Relaxed structures from a DFT study of the reaction Cl* + H* → HCl(g) (recombinative desorption) at the two atoms of one dimer (Ge-Cl and Ge-H) on otherwise Cl-covered Si(001)-2×1

They can include metastable forms and reference structures, such as a clean host or a free molecule. Learned potentials proposed many of the starting structures, and made any amorphous part.

A slab (Cl15Ge2H33Si110), relaxed in r2SCAN+rVV10 with the first 64 atoms held:
160
Lattice="15.3748 0 0 0 15.3748 0 0 0 25" pbc="T T F"
H 1.922 0.789 6
H 5.766 0.789 6
H 9.609 0.789 6
H 13.453 0.789 6
H 1.922 3.055 6
H 5.766 3.055 6
H 9.609 3.055 6
H 13.453 3.055 6
H 1.922 4.633 6
H 5.766 4.633 6
H 9.609 4.633 6
H 13.453 4.633 6
H 1.922 6.899 6
H 5.766 6.899 6
H 9.609 6.899 6
H 13.453 6.899 6
H 1.922 8.476 6
H 5.766 8.476 6
H 9.609 8.476 6
H 13.453 8.476 6
H 1.922 10.742 6
H 5.766 10.742 6
H 9.609 10.742 6
H 13.453 10.742 6
H 1.922 12.32 6
H 5.766 12.32 6
H 9.609 12.32 6
H 13.453 12.32 6
H 1.922 14.586 6
H 5.766 14.586 6
H 9.609 14.586 6
H 13.453 14.586 6
Si 1.922 1.922 6.968
Si 5.766 1.922 6.968
Si 9.609 1.922 6.968
Si 13.453 1.922 6.968
Si 1.922 5.766 6.968
Si 5.766 5.766 6.968
Si 9.609 5.766 6.968
Si 13.453 5.766 6.968
Si 1.922 9.609 6.968
Si 5.766 9.609 6.968
Si 9.609 9.609 6.968
Si 13.453 9.609 6.968
Si 1.922 13.453 6.968
Si 5.766 13.453 6.968
Si 9.609 13.453 6.968
Si 13.453 13.453 6.968
Si 0 1.922 8.327
Si 3.844 1.922 8.327
Si 7.687 1.922 8.327
Si 11.531 1.922 8.327
Si 0 5.766 8.327
Si 3.844 5.766 8.327
Si 7.687 5.766 8.327
Si 11.531 5.766 8.327
Si 0 9.609 8.327
Si 3.844 9.609 8.327
Si 7.687 9.609 8.327
Si 11.531 9.609 8.327
Si 0 13.453 8.327
Si 3.844 13.453 8.327
Si 7.687 13.453 8.327
Si 11.531 13.453 8.327
Si 3.875 0 9.684
Si 7.658 0 9.685
Si 11.563 0 9.684
Si 15.345 0 9.684
Si 3.874 3.843 9.683
Si 7.657 3.843 9.685
Si 11.561 3.842 9.682
Si 15.345 3.843 9.683
Si 3.875 7.687 9.685
Si 7.658 7.687 9.686
Si 11.558 7.687 9.686
Si 15.343 7.688 9.685
Si 3.874 11.532 9.683
Si 7.657 11.531 9.685
Si 11.561 11.532 9.682
Si 15.345 11.532 9.683
Si 1.923 0 10.964
Si 9.612 0 10.966
Si 1.923 3.844 10.963
Si 9.61 3.842 10.964
Si 1.922 7.688 10.963
Si 9.607 7.687 10.972
Si 1.923 11.532 10.964
Si 9.61 11.532 10.964
Si 5.766 0 11.118
Si 13.454 0 11.118
Si 5.764 3.843 11.118
Si 13.452 3.84 11.115
Si 5.767 7.687 11.122
Si 13.45 7.687 11.119
Si 5.764 11.532 11.119
Si 13.453 11.534 11.115
Si 1.923 1.922 12.286
Si 9.612 1.922 12.289
Si 1.923 5.766 12.286
Si 9.61 5.76 12.29
Si 1.923 9.61 12.285
Si 9.61 9.614 12.29
Si 1.923 13.453 12.287
Si 9.612 13.453 12.289
Si 5.765 1.921 12.516
Si 13.454 1.921 12.516
Si 5.761 5.763 12.518
Si 13.45 5.76 12.511
Si 5.761 9.611 12.518
Si 13.45 9.615 12.511
Si 5.765 13.454 12.516
Si 13.454 13.454 12.516
Si 0.094 1.921 13.766
Si 3.751 1.922 13.768
Si 7.781 1.915 13.766
Si 11.442 1.918 13.772
Si 7.776 5.729 13.763
Si 0.089 5.761 13.759
Si 3.747 5.768 13.774
Si 11.44 5.751 13.766
Si 0.089 9.613 13.759
Si 3.747 9.607 13.773
Si 7.776 9.646 13.763
Si 11.44 9.623 13.766
Si 0.093 13.453 13.767
Si 3.751 13.453 13.768
Si 7.781 13.46 13.766
Si 11.442 13.457 13.772
Si 0.713 0 14.98
Si 3.132 0 14.982
Si 8.4 0 14.981
Si 10.819 0 14.984
Si 0.712 3.843 14.979
Si 3.13 3.843 14.982
Si 8.402 3.825 14.988
Si 10.821 3.838 14.981
Si 0.695 7.687 14.968
Si 3.115 7.687 14.99
Ge 8.399 7.687 15.001
Si 0.711 11.531 14.979
Si 3.131 11.532 14.982
Si 8.402 11.55 14.987
Si 10.822 11.537 14.981
Ge 10.893 7.687 15.056
H 11.418 7.687 16.491
Cl 0.007 0 16.914
Cl 3.834 0.002 16.916
Cl 7.694 -0.001 16.914
Cl 11.52 0 16.919
Cl 0.006 3.844 16.913
Cl 3.833 3.842 16.917
Cl 7.7 3.831 16.921
Cl 11.524 3.89 16.918
Cl 3.788 7.688 16.932
Cl 15.316 7.687 16.888
Cl 0.007 11.529 16.914
Cl 3.832 11.533 16.917
Cl 7.7 11.542 16.921
Cl 11.525 11.486 16.918
Cl 7.584 7.686 17.011

A slab (Cl14Ge2H32Si110), relaxed in r2SCAN+rVV10 with the first 64 atoms held:
158
Lattice="15.3748 0 0 0 15.3748 0 0 0 25" pbc="T T F"
H 1.922 0.789 6
H 5.766 0.789 6
H 9.609 0.789 6
H 13.453 0.789 6
H 1.922 3.055 6
H 5.766 3.055 6
H 9.609 3.055 6
H 13.453 3.055 6
H 1.922 4.633 6
H 5.766 4.633 6
H 9.609 4.633 6
H 13.453 4.633 6
H 1.922 6.899 6
H 5.766 6.899 6
H 9.609 6.899 6
H 13.453 6.899 6
H 1.922 8.476 6
H 5.766 8.476 6
H 9.609 8.476 6
H 13.453 8.476 6
H 1.922 10.742 6
H 5.766 10.742 6
H 9.609 10.742 6
H 13.453 10.742 6
H 1.922 12.32 6
H 5.766 12.32 6
H 9.609 12.32 6
H 13.453 12.32 6
H 1.922 14.586 6
H 5.766 14.586 6
H 9.609 14.586 6
H 13.453 14.586 6
Si 1.922 1.922 6.968
Si 5.766 1.922 6.968
Si 9.609 1.922 6.968
Si 13.453 1.922 6.968
Si 1.922 5.766 6.968
Si 5.766 5.766 6.968
Si 9.609 5.766 6.968
Si 13.453 5.766 6.968
Si 1.922 9.609 6.968
Si 5.766 9.609 6.968
Si 9.609 9.609 6.968
Si 13.453 9.609 6.968
Si 1.922 13.453 6.968
Si 5.766 13.453 6.968
Si 9.609 13.453 6.968
Si 13.453 13.453 6.968
Si 0 1.922 8.327
Si 3.844 1.922 8.327
Si 7.687 1.922 8.327
Si 11.531 1.922 8.327
Si 0 5.766 8.327
Si 3.844 5.766 8.327
Si 7.687 5.766 8.327
Si 11.531 5.766 8.327
Si 0 9.609 8.327
Si 3.844 9.609 8.327
Si 7.687 9.609 8.327
Si 11.531 9.609 8.327
Si 0 13.453 8.327
Si 3.844 13.453 8.327
Si 7.687 13.453 8.327
Si 11.531 13.453 8.327
Si 3.877 0 9.685
Si 7.66 0 9.685
Si 11.563 0 9.685
Si 15.346 0 9.682
Si 3.872 3.843 9.683
Si 7.655 3.843 9.682
Si 11.562 3.844 9.685
Si 15.339 3.845 9.686
Si 3.874 7.687 9.683
Si 7.664 7.687 9.684
Si 11.567 7.687 9.685
Si 15.341 7.687 9.684
Si 3.872 11.532 9.683
Si 7.656 11.532 9.682
Si 11.562 11.531 9.685
Si 15.339 11.53 9.686
Si 1.923 0 10.963
Si 9.612 0 10.968
Si 1.919 3.843 10.962
Si 9.605 3.839 10.962
Si 1.921 7.687 10.962
Si 9.614 7.687 10.966
Si 1.919 11.532 10.962
Si 9.605 11.535 10.962
Si 5.769 0 11.121
Si 13.456 0 11.117
Si 5.765 3.839 11.115
Si 13.45 3.85 11.127
Si 5.771 7.687 11.112
Si 13.456 7.687 11.126
Si 5.765 11.536 11.115
Si 13.45 11.525 11.127
Si 1.923 1.922 12.286
Si 9.615 1.922 12.29
Si 1.919 5.765 12.283
Si 9.65 5.763 12.289
Si 1.919 9.609 12.283
Si 9.65 9.612 12.289
Si 1.923 13.453 12.286
Si 9.615 13.453 12.29
Si 5.769 1.922 12.519
Si 13.456 1.921 12.513
Si 5.76 5.766 12.505
Si 13.435 5.77 12.531
Si 5.76 9.609 12.505
Si 13.435 9.605 12.531
Si 5.769 13.453 12.519
Si 13.456 13.453 12.513
Si 0.094 1.922 13.767
Si 3.752 1.921 13.766
Si 7.785 1.918 13.773
Si 11.447 1.924 13.77
Si 7.775 5.716 13.751
Si 0.09 5.767 13.764
Si 3.749 5.764 13.763
Si 11.435 5.834 13.814
Si 11.436 9.541 13.814
Si 0.09 9.607 13.764
Si 3.749 9.611 13.763
Si 7.775 9.659 13.751
Si 0.094 13.453 13.767
Si 3.753 13.454 13.766
Si 7.785 13.456 13.773
Si 11.447 13.451 13.77
Ge 8.755 7.687 14.668
Si 0.714 0 14.98
Si 3.133 0 14.98
Si 8.409 0 14.985
Si 10.829 0 14.981
Si 0.713 3.846 14.978
Si 3.132 3.843 14.978
Si 8.439 3.829 14.981
Si 10.857 3.865 14.965
Si 0.715 7.687 14.978
Si 3.137 7.687 14.975
Si 0.713 11.528 14.978
Si 3.132 11.532 14.978
Si 8.439 11.545 14.981
Si 10.857 11.51 14.965
Ge 11.122 7.688 15.426
Cl 0.013 -0.001 16.916
Cl 3.839 0 16.915
Cl 7.706 0 16.921
Cl 11.529 0.001 16.918
Cl 0.018 3.843 16.916
Cl 3.838 3.845 16.912
Cl 7.725 3.894 16.914
Cl 11.54 3.87 16.912
Cl 3.884 7.688 16.899
Cl 15.365 7.687 16.908
Cl 0.018 11.53 16.916
Cl 3.838 11.531 16.913
Cl 7.725 11.479 16.915
Cl 11.54 11.506 16.912

A slab (Cl14Ge2H32Si110), relaxed in r2SCAN+rVV10 with the first 64 atoms held:
158
Lattice="15.3748 0 0 0 15.3748 0 0 0 25" pbc="T T F"
H 1.922 0.789 6
H 5.766 0.789 6
H 9.609 0.789 6
H 13.453 0.789 6
H 1.922 3.055 6
H 5.766 3.055 6
H 9.609 3.055 6
H 13.453 3.055 6
H 1.922 4.633 6
H 5.766 4.633 6
H 9.609 4.633 6
H 13.453 4.633 6
H 1.922 6.899 6
H 5.766 6.899 6
H 9.609 6.899 6
H 13.453 6.899 6
H 1.922 8.476 6
H 5.766 8.476 6
H 9.609 8.476 6
H 13.453 8.476 6
H 1.922 10.742 6
H 5.766 10.742 6
H 9.609 10.742 6
H 13.453 10.742 6
H 1.922 12.32 6
H 5.766 12.32 6
H 9.609 12.32 6
H 13.453 12.32 6
H 1.922 14.586 6
H 5.766 14.586 6
H 9.609 14.586 6
H 13.453 14.586 6
Si 1.922 1.922 6.968
Si 5.766 1.922 6.968
Si 9.609 1.922 6.968
Si 13.453 1.922 6.968
Si 1.922 5.766 6.968
Si 5.766 5.766 6.968
Si 9.609 5.766 6.968
Si 13.453 5.766 6.968
Si 1.922 9.609 6.968
Si 5.766 9.609 6.968
Si 9.609 9.609 6.968
Si 13.453 9.609 6.968
Si 1.922 13.453 6.968
Si 5.766 13.453 6.968
Si 9.609 13.453 6.968
Si 13.453 13.453 6.968
Si 0 1.922 8.327
Si 3.844 1.922 8.327
Si 7.687 1.922 8.327
Si 11.531 1.922 8.327
Si 0 5.766 8.327
Si 3.844 5.766 8.327
Si 7.687 5.766 8.327
Si 11.531 5.766 8.327
Si 0 9.609 8.327
Si 3.844 9.609 8.327
Si 7.687 9.609 8.327
Si 11.531 9.609 8.327
Si 0 13.453 8.327
Si 3.844 13.453 8.327
Si 7.687 13.453 8.327
Si 11.531 13.453 8.327
Si 3.873 0 9.682
Si 7.656 0 9.685
Si 11.558 0 9.685
Si 15.342 0 9.685
Si 3.879 3.844 9.686
Si 7.657 3.844 9.685
Si 11.563 3.843 9.682
Si 15.347 3.843 9.683
Si 3.877 7.687 9.684
Si 7.652 7.687 9.685
Si 11.555 7.687 9.684
Si 15.345 7.687 9.683
Si 3.879 11.53 9.686
Si 7.657 11.531 9.685
Si 11.563 11.532 9.682
Si 15.347 11.532 9.683
Si 1.921 0 10.963
Si 9.607 0 10.968
Si 1.924 3.843 10.962
Si 9.613 3.84 10.962
Si 1.923 7.687 10.962
Si 9.604 7.687 10.966
Si 1.924 11.532 10.962
Si 9.613 11.536 10.961
Si 5.763 0 11.117
Si 13.449 0 11.121
Si 5.769 3.85 11.126
Si 13.453 3.839 11.115
Si 5.763 7.687 11.126
Si 13.448 7.687 11.112
Si 5.769 11.525 11.126
Si 13.453 11.536 11.115
Si 1.921 1.922 12.286
Si 9.604 1.922 12.29
Si 1.924 5.765 12.283
Si 9.568 5.763 12.289
Si 1.924 9.61 12.283
Si 9.568 9.612 12.288
Si 1.921 13.453 12.286
Si 9.604 13.452 12.29
Si 5.763 1.921 12.513
Si 13.449 1.922 12.519
Si 5.783 5.77 12.531
Si 13.458 5.766 12.506
Si 5.784 9.605 12.531
Si 13.458 9.608 12.506
Si 5.763 13.453 12.513
Si 13.449 13.453 12.52
Si 0.091 1.921 13.766
Si 3.75 1.922 13.767
Si 7.772 1.923 13.77
Si 11.433 1.918 13.773
Si 11.444 5.716 13.751
Si 0.094 5.764 13.764
Si 3.754 5.767 13.763
Si 7.783 5.834 13.814
Si 7.783 9.541 13.814
Si 0.094 9.611 13.763
Si 3.755 9.608 13.763
Si 11.443 9.659 13.751
Si 0.091 13.454 13.766
Si 3.75 13.453 13.767
Si 7.772 13.451 13.77
Si 11.433 13.456 13.773
Ge 10.462 7.687 14.666
Si 0.711 0 14.98
Si 3.13 0 14.98
Si 8.39 0 14.981
Si 10.809 0 14.985
Si 0.712 3.842 14.978
Si 3.131 3.846 14.978
Si 10.779 3.83 14.981
Si 8.361 3.864 14.965
Si 0.708 7.687 14.976
Si 3.13 7.688 14.978
Si 0.712 11.532 14.978
Si 3.131 11.529 14.978
Si 8.361 11.51 14.965
Si 10.779 11.545 14.981
Ge 8.096 7.687 15.427
Cl 0.005 0 16.915
Cl 3.831 0 16.916
Cl 7.69 -0.001 16.918
Cl 11.512 0 16.921
Cl 0.005 3.844 16.913
Cl 3.826 3.845 16.916
Cl 7.678 3.869 16.912
Cl 11.493 3.896 16.915
Cl 3.856 7.688 16.908
Cl 15.341 7.687 16.901
Cl 0.006 11.53 16.913
Cl 3.826 11.531 16.916
Cl 7.678 11.504 16.912
Cl 11.493 11.48 16.915
